Relaxed structures from a DFT study of these cases:
- an inhibitor layer of 2,2,6,6-tetramethyl-3,5-heptanedione (enol) (bound by Hthd + OH* → C11H19O2* + H2O) on amorphous HfO2 with 6.7 OH per nm²
- a full inhibitor layer of 2,2,6,6-tetramethyl-3,5-heptanedione (enol) (bound by Hthd + OH* → C11H19O2* + H2O) on amorphous HfO2 with 6.7 OH per nm²

They can include metastable forms and reference structures, such as a clean host or a free molecule. Learned potentials proposed many of the starting structures, and made any amorphous part.

A slab (C11H32Hf28O64), relaxed in r2SCAN+rVV10 with the first 49 atoms held:
135
Lattice="11.0452 0 0 -0.3012 10.8186 0 0 0 32.5" pbc="T T F"
H 3.936 6.808 6
O 4.147 7.473 6.655
H 0.503 1.544 7.021
H 2.618 3.776 7.005
O 1.034 0.885 7.479
O 1.971 3.436 7.627
H 6.892 8.544 7.691
O 1.544 9.102 7.869
O 9.528 8.735 8.066
Hf 3.057 7.979 8.209
H 4.377 10.627 8.22
O 2.018 6.307 8.3
O 4.565 9.685 8.312
O 6.901 8.257 8.61
Hf -0.088 9.996 8.559
O 10.165 4.413 8.75
Hf 2.333 1.742 8.914
O 4.261 1.958 8.916
Hf 1.026 4.792 8.981
H 6.879 6.044 8.958
O 9.872 0.572 9.287
O 6.962 5.309 9.578
O 7.571 2.533 9.751
Hf 8.725 8.243 9.782
O 1.72 0.124 9.932
Hf 5.617 9.168 10.042
O 1.548 3.061 10.13
Hf 8.717 4.309 10.109
O 3.958 7.954 10.117
Hf 5.618 2.347 10.356
O 9.403 6.454 10.389
O 10.53 9.066 10.431
O 5.564 0.263 10.567
Hf 8.797 1.012 10.78
O 7.66 9.826 10.836
O 0.983 5.385 10.872
O 5.046 4.194 10.951
O 6.887 7.56 10.973
O 9.74 2.813 11.216
Hf 6.206 5.764 11.69
O 1.466 8.172 11.661
Hf 0.733 10.249 11.7
Hf -0.152 6.857 11.828
Hf 0.517 3.438 11.92
O 7.726 4.499 11.956
O 4.279 2.079 12.061
O 6.846 1.814 12.203
Hf 3.387 7.977 12.179
O 5.192 9.052 12.168
O 9.967 0.179 12.263
O 1.003 1.496 12.36
O 4.176 6.135 12.357
Hf 5.157 0.308 12.646
O 10.29 5.047 12.615
O 2.782 10.188 12.572
Hf 7.384 8.707 12.742
Hf 4.044 3.941 12.806
O 9.416 8.102 12.798
O 2.065 4.079 13.15
O 6.758 6.906 13.467
O 6.692 10.473 13.49
Hf 7.448 3.167 13.607
O 5.795 4.364 13.617
O 0.438 9.905 13.736
O 0.4 6.864 13.938
Hf 10.759 1.062 13.997
O -0.05 3.15 14.198
O 3 8.094 14.243
O 8.835 1.759 14.301
O 4.463 0.083 14.555
O 3.849 2.75 14.622
Hf 10.249 5.148 14.605
O 8.295 4.712 14.849
Hf 10.14 8.618 14.753
O 7.944 8.779 14.829
Hf 2.252 10.092 14.754
O 6.483 1.928 15.026
O 1.538 1.207 15.084
Hf 1.891 3.311 15.059
H 5.711 5.009 15.054
Hf 7.848 0.181 15.157
O 3.212 5.153 15.309
Hf 7.454 6.733 15.37
Hf 1.923 6.837 15.383
O 9.589 10.539 15.4
O 9.493 6.851 15.63
O 0.786 4.984 15.859
O 5.833 5.48 15.943
O 0.991 8.62 15.884
Hf 4.733 1.543 15.952
O 6.442 0.084 16.704
O 3.075 10.785 16.709
O 2.949 2.979 16.941
Hf 4.157 4.907 17.043
O 6.813 7.734 16.991
H 5.97 10.007 17.031
O 3.141 6.853 17.121
H 6.328 3.343 17.181
H 2.676 0.161 17.338
O 5.39 3.152 17.293
H 6.26 7.198 17.573
H 2.519 2.914 17.801
H 3.161 7.503 17.827
H 0.473 5.51 18.29
O 5.308 5.887 18.647
O 2.905 4.693 18.793
H 0.654 7.107 19.031
H 7.675 6.721 19.115
H 6.188 8.738 19.102
C 0.384 6.066 19.225
H 10.385 6.044 19.545
H 0.898 3.421 19.638
C 2.693 5.473 19.781
C 4.986 6.372 19.781
C 7.459 6.569 20.171
C 5.983 8.599 20.164
C 1.271 5.451 20.327
C 3.686 6.299 20.308
H 7.537 5.502 20.394
H 4.997 9.008 20.397
C 0.846 3.996 20.562
C 6.079 7.111 20.555
H 6.729 9.166 20.726
H 8.219 7.097 20.751
H 10.86 3.971 20.918
H 3.476 6.839 21.214
H 1.479 3.513 21.31
H 1.338 7.302 21.478
C 1.104 6.245 21.62
H 0.065 6.181 21.948
C 5.894 6.974 22.071
H 1.735 5.854 22.421
H 5.837 5.926 22.373
H 5.002 7.485 22.432
H 6.752 7.426 22.574
